Relaxed structures: P63/mmc BN(0001) on P-3m1 MgI2(0001)

3 cells of BN(0001) on 1 of MgI2(0001), with [01-10] along [11-20]; the film is strained by −4.1% and −4.1% in the plane and −2.1% along its normal. The learned potential PET-MAD placed the film on the substrate, for up to three pairs of terminations. DFT then relaxed up to 6 Å on each side of the interface, with the rest of the substrate held and the rest of the film rigid, and the same atoms of each slab alone.

The interface (18 B, 6 I, 3 Mg and 18 N atoms), relaxed in r2SCAN+rVV10:
45
Lattice="4.1553 0 0 -2.0777 3.5986 0 0 0 50.4" pbc="T T F"
I 2.075 1.196 6.885
Mg 2.073 3.593 8.539
I -0.005 2.395 10.199
I 2.078 1.2 13.72
Mg 0 0 15.385
I 0 2.399 17.051
I 2.086 1.179 20.534
Mg 2.087 3.578 22.198
I 0.008 2.378 23.861
N 3.288 0.945 27.337
B 0.517 0.945 27.366
N 1.21 2.144 27.384
B 2.595 2.144 27.366
N -0.868 3.344 27.376
B 0.517 3.344 27.367
N 0.513 0.941 30.616
B 3.283 0.941 30.618
B 1.205 2.141 30.617
N 2.59 2.141 30.616
B -0.872 3.34 30.617
N 0.513 3.34 30.617
B 0.51 0.95 33.885
N 3.281 0.949 33.885
N 1.203 2.149 33.885
B 2.588 2.149 33.885
N -0.874 3.348 33.885
B 0.511 3.349 33.885
N 0.509 0.951 37.052
B 3.279 0.951 37.052
B 1.201 2.15 37.052
N 2.587 2.15 37.052
B -0.876 3.35 37.052
N 0.509 3.35 37.052
B 0.514 0.926 40.291
N 3.284 0.925 40.291
N 1.206 2.125 40.291
B 2.592 2.125 40.291
N -0.872 3.324 40.291
B 0.514 3.325 40.291
N 0.51 0.951 43.552
B 3.28 0.951 43.557
B 1.202 2.151 43.557
N 2.588 2.15 43.552
N 0.51 3.35 43.552
B -0.875 3.35 43.557

The strained slab of P63/mmc BN(0001) alone (18 B and 18 N atoms), relaxed in r2SCAN+rVV10:
36
Lattice="4.1553 0 0 -2.0777 3.5986 0 0 0 30.24" pbc="T T F"
B 0.49 0.921 7.022
N 3.26 0.921 7.018
N 1.182 2.12 7.018
B 2.567 2.121 7.022
N -0.895 3.32 7.02
B 0.49 3.32 7.022
N 0.483 0.926 10.291
B 3.253 0.926 10.291
B 1.176 2.126 10.291
N 2.561 2.126 10.291
B -0.902 3.325 10.291
N 0.483 3.325 10.291
B 0.507 0.965 13.539
N 3.277 0.964 13.538
N 1.199 2.164 13.538
B 2.584 2.164 13.539
N -0.878 3.364 13.538
B 0.507 3.364 13.539
N 0.505 0.966 16.705
B 3.275 0.966 16.705
B 1.197 2.165 16.705
N 2.583 2.165 16.705
B -0.88 3.365 16.705
N 0.505 3.365 16.705
B 0.51 0.941 19.944
N 3.28 0.94 19.945
N 1.202 2.14 19.945
B 2.587 2.14 19.944
N -0.876 3.339 19.945
B 0.51 3.34 19.944
N 0.506 0.966 23.206
B 3.276 0.966 23.21
B 1.198 2.166 23.21
N 2.584 2.165 23.206
B -0.879 3.365 23.21
N 0.506 3.365 23.206
